Relaxed structures: Fm-3m PaN(110) on Pbcn Rh2O3(001)

2 cells of PaN(110) on 1 of Rh2O3(001), with [001] along [010]; the film is strained by +4.9% and +3.8% in the plane and −5.3% along its normal. The learned potential PET-MAD placed the film on the substrate, for up to three pairs of terminations. DFT then relaxed up to 6 Å on each side of the interface, with the rest of the substrate held and the rest of the film rigid, and the same atoms of each slab alone.

The interface (14 N, 54 O, 14 Pa and 36 Rh atoms), relaxed in r2SCAN+rVV10:
118
Lattice="5.1769 0 0 0 7.2436 0 0 0 48" pbc="T T F"
O 0.295 3.903 6.53
O 0.529 1.119 7.19
O 3.09 2.558 7.15
Rh 3.889 4.372 7.552
Rh 1.342 6.564 7.662
Rh 3.859 0.841 7.832
Rh 1.274 2.889 7.824
O 4.585 6.177 8.266
O 2.031 4.759 8.359
O 2.365 0.088 9.056
O 4.892 3.621 9.071
O 4.627 1.097 9.838
O 2.027 2.533 9.815
Rh 1.292 4.394 10.235
Rh 3.889 6.485 10.223
Rh 1.292 0.787 10.578
Rh 3.866 2.85 10.577
O 3.139 4.718 11.008
O 0.555 6.152 11.008
O 2.852 0 11.754
O 0.254 3.622 11.758
O 0.549 1.097 12.486
O 3.137 2.525 12.486
Rh 3.881 4.395 12.932
Rh 1.293 6.47 12.932
Rh 3.884 0.773 13.26
Rh 1.295 2.849 13.26
O 2.039 4.718 13.707
O 4.628 6.147 13.707
O 2.327 0 14.441
O 4.915 3.622 14.441
O 4.628 1.097 15.176
O 2.039 2.525 15.176
Rh 1.295 4.395 15.623
Rh 3.884 6.47 15.623
Rh 1.293 0.773 15.95
Rh 3.881 2.849 15.95
O 3.137 4.718 16.397
O 0.549 6.147 16.397
O 2.85 0 17.131
O 0.262 3.622 17.131
O 0.549 1.097 17.866
O 3.137 2.525 17.866
Rh 3.881 4.395 18.313
Rh 1.293 6.47 18.313
Rh 3.884 0.773 18.64
Rh 1.295 2.849 18.64
O 2.039 4.718 19.087
O 4.628 6.147 19.087
O 2.327 0 19.821
O 4.915 3.622 19.821
O 4.628 1.097 20.556
O 2.039 2.525 20.556
Rh 1.295 4.395 21.003
Rh 3.884 6.47 21.003
Rh 1.293 0.773 21.33
Rh 3.881 2.849 21.33
O 3.137 4.718 21.777
O 0.549 6.147 21.777
O 2.85 0 22.511
O 0.262 3.622 22.511
O 0.549 1.097 23.246
O 3.137 2.525 23.246
Rh 3.881 4.395 23.693
Rh 1.293 6.47 23.693
Rh 3.884 0.773 24.02
Rh 1.295 2.849 24.02
O 2.039 4.718 24.467
O 4.628 6.147 24.467
O 4.915 3.626 25.203
O 2.294 7.233 25.213
O 4.654 1.091 25.934
O 2.083 2.52 25.961
Rh 1.343 4.423 26.355
Rh 3.908 6.449 26.353
Rh 3.928 2.829 26.697
Rh 1.319 0.726 26.777
O 3.169 4.71 27.101
O 0.537 6.142 27.087
O 2.821 7.219 27.844
O 0.433 3.605 27.875
O 0.858 1.232 28.921
O 3.3 2.503 28.863
Rh 4.202 4.36 29.016
Rh 4.117 0.703 29.342
Rh 1.302 3.059 29.605
O 4.947 6.138 29.606
Rh 1.844 6.795 29.657
O 2.562 4.87 30.187
Pa 3.778 2.709 31.22
Pa 3.82 6.381 31.481
O 4.95 4.496 31.628
N 1.589 2.605 31.702
N 1.452 6.633 31.901
Pa 1.206 1.048 33.241
N 3.781 1.047 33.169
Pa 1.187 4.649 33.198
N 3.449 4.713 33.574
N 1.233 2.906 34.946
Pa 3.789 2.864 34.957
N 1.217 6.439 34.954
Pa 3.787 6.497 34.985
Pa 1.2 1.062 36.66
N 3.778 1.057 36.661
Pa 1.2 4.684 36.66
N 3.778 4.679 36.661
N 1.175 2.871 38.247
N 1.175 6.493 38.247
Pa 3.792 2.869 38.306
Pa 3.792 6.49 38.306
Pa 1.253 1.058 40.049
Pa 1.253 4.68 40.049
N 3.818 1.061 40.08
N 3.818 4.683 40.08
N 0.935 2.866 41.401
N 0.935 6.488 41.401
Pa 3.904 2.871 41.483
Pa 3.904 6.492 41.483

The slab of Pbcn Rh2O3(001) alone (54 O and 36 Rh atoms), relaxed in r2SCAN+rVV10:
90
Lattice="5.1769 0 0 0 7.2436 0 0 0 38.4" pbc="T T F"
O 0.295 3.903 7.254
O 0.529 1.119 7.913
O 3.09 2.558 7.874
Rh 3.889 4.372 8.276
Rh 1.342 6.564 8.385
Rh 1.274 2.889 8.548
Rh 3.859 0.841 8.556
O 4.585 6.177 8.99
O 2.031 4.759 9.083
O 2.365 0.088 9.78
O 4.892 3.621 9.795
O 2.027 2.533 10.539
O 4.627 1.097 10.562
Rh 3.889 6.485 10.946
Rh 1.292 4.394 10.959
Rh 1.292 0.787 11.302
Rh 3.866 2.85 11.301
O 3.139 4.718 11.732
O 0.555 6.152 11.731
O 2.852 0 12.478
O 0.254 3.622 12.482
O 0.549 1.097 13.209
O 3.137 2.525 13.209
Rh 3.881 4.395 13.656
Rh 1.293 6.47 13.656
Rh 3.884 0.773 13.983
Rh 1.295 2.849 13.983
O 2.039 4.718 14.43
O 4.628 6.147 14.43
O 2.327 0 15.165
O 4.915 3.622 15.165
O 4.628 1.097 15.899
O 2.039 2.525 15.899
Rh 1.295 4.395 16.346
Rh 3.884 6.47 16.346
Rh 1.293 0.773 16.673
Rh 3.881 2.849 16.673
O 3.137 4.718 17.12
O 0.549 6.147 17.12
O 2.85 0 17.855
O 0.262 3.622 17.855
O 0.549 1.097 18.589
O 3.137 2.525 18.589
Rh 3.881 4.395 19.036
Rh 1.293 6.47 19.036
Rh 3.884 0.773 19.363
Rh 1.295 2.849 19.363
O 2.039 4.718 19.81
O 4.628 6.147 19.81
O 2.327 0 20.545
O 4.915 3.622 20.545
O 4.628 1.097 21.279
O 2.039 2.525 21.279
Rh 1.295 4.395 21.726
Rh 3.884 6.47 21.726
Rh 1.293 0.773 22.053
Rh 3.881 2.849 22.053
O 3.137 4.718 22.5
O 0.549 6.147 22.5
O 2.85 0 23.235
O 0.262 3.622 23.235
O 0.549 1.097 23.969
O 3.137 2.525 23.969
Rh 3.881 4.395 24.416
Rh 1.293 6.47 24.416
Rh 3.884 0.773 24.743
Rh 1.295 2.849 24.743
O 2.039 4.718 25.19
O 4.628 6.147 25.19
O 2.32 0 25.926
O 4.918 3.616 25.916
O 4.626 1.094 26.666
O 2.043 2.521 26.663
Rh 1.306 4.388 27.099
Rh 3.877 6.45 27.095
Rh 1.285 0.764 27.447
Rh 3.885 2.842 27.436
O 0.557 6.146 27.848
O 3.137 4.711 27.86
O 0.274 3.625 28.609
O 2.818 7.145 28.62
O 3.104 2.468 29.293
O 0.547 1.073 29.391
Rh 3.863 4.332 29.829
Rh 1.276 6.372 29.812
Rh 3.824 0.689 30.011
Rh 1.241 2.862 30.13
O 2.049 4.675 30.523
O 4.622 6.101 30.483
O 4.819 3.284 31.145

The strained slab of Fm-3m PaN(110) alone (14 N and 14 Pa atoms), relaxed in r2SCAN+rVV10:
28
Lattice="5.1769 0 0 0 7.2436 0 0 0 23.04" pbc="T T F"
Pa 3.753 3.014 6.547
Pa 3.753 6.636 6.547
N 1.58 3.014 6.75
N 1.58 6.635 6.75
Pa 1.205 1.203 8.132
N 3.756 1.202 8.072
Pa 1.205 4.825 8.132
N 3.756 4.824 8.071
N 1.203 3.014 9.848
N 1.203 6.636 9.848
Pa 3.826 3.014 9.86
Pa 3.826 6.636 9.86
Pa 1.244 1.205 11.523
N 3.822 1.2 11.524
Pa 1.244 4.827 11.523
N 3.822 4.822 11.524
N 1.22 3.014 13.11
N 1.22 6.636 13.11
Pa 3.837 3.011 13.169
Pa 3.837 6.633 13.169
Pa 1.298 1.201 14.912
N 3.863 1.204 14.943
Pa 1.298 4.823 14.912
N 3.863 4.825 14.943
N 0.98 3.009 16.264
Pa 3.948 3.013 16.346
N 0.98 6.631 16.264
Pa 3.948 6.635 16.346
